Relaxed structures from a DFT study of gaseous WO(NMe2); name: (dimethylamido)oxotungsten

They can include metastable forms and fragments. An ion may have rearranged or come apart. Learned potentials proposed many of the starting structures.

The neutral form of WO(NMe2) (2 C, 6 H, 1 N, 1 O and 1 W atoms, quartet), relaxed in ωB97X-D3(BJ):
11
pbc="F F F"
W 0.76 -1.885 0.724
O 2.008 -2.931 0.233
C 0.459 0.673 -1.053
N 0.089 -0.183 0.052
C -1.022 0.314 0.852
H 1.293 0.231 -1.6
H 0.763 1.665 -0.697
H -0.381 0.804 -1.747
H -1.934 0.419 0.254
H -0.786 1.281 1.311
H -1.248 -0.388 1.671

The cation of WO(NMe2) (2 C, 6 H, 1 N, 1 O and 1 W atoms, charge +1, singlet), relaxed in ωB97X-D3(BJ):
11
pbc="F F F"
W 0.081 -1.701 1.264
O 1.335 -2.55 0.608
C 0.785 0.194 -0.99
N 0.01 -0.231 0.173
C -1.072 0.675 0.604
H 1.546 -0.552 -1.207
H 1.256 1.155 -0.771
H 0.114 0.304 -1.845
H -1.8 0.787 -0.201
H -0.65 1.642 0.882
H -1.604 0.277 1.483

The anion of WO(NMe2) (2 C, 6 H, 1 N, 1 O and 1 W atoms, charge -1, triplet), relaxed in ωB97X-D3(BJ):
11
pbc="F F F"
W 0.791 -1.947 0.676
O 2.021 -3.097 0.291
C 0.476 0.698 -1.007
N 0.079 -0.175 0.059
C -1.048 0.327 0.812
H 1.33 0.269 -1.538
H 0.771 1.695 -0.636
H -0.337 0.853 -1.738
H -1.944 0.453 0.181
H -0.829 1.3 1.284
H -1.309 -0.374 1.616
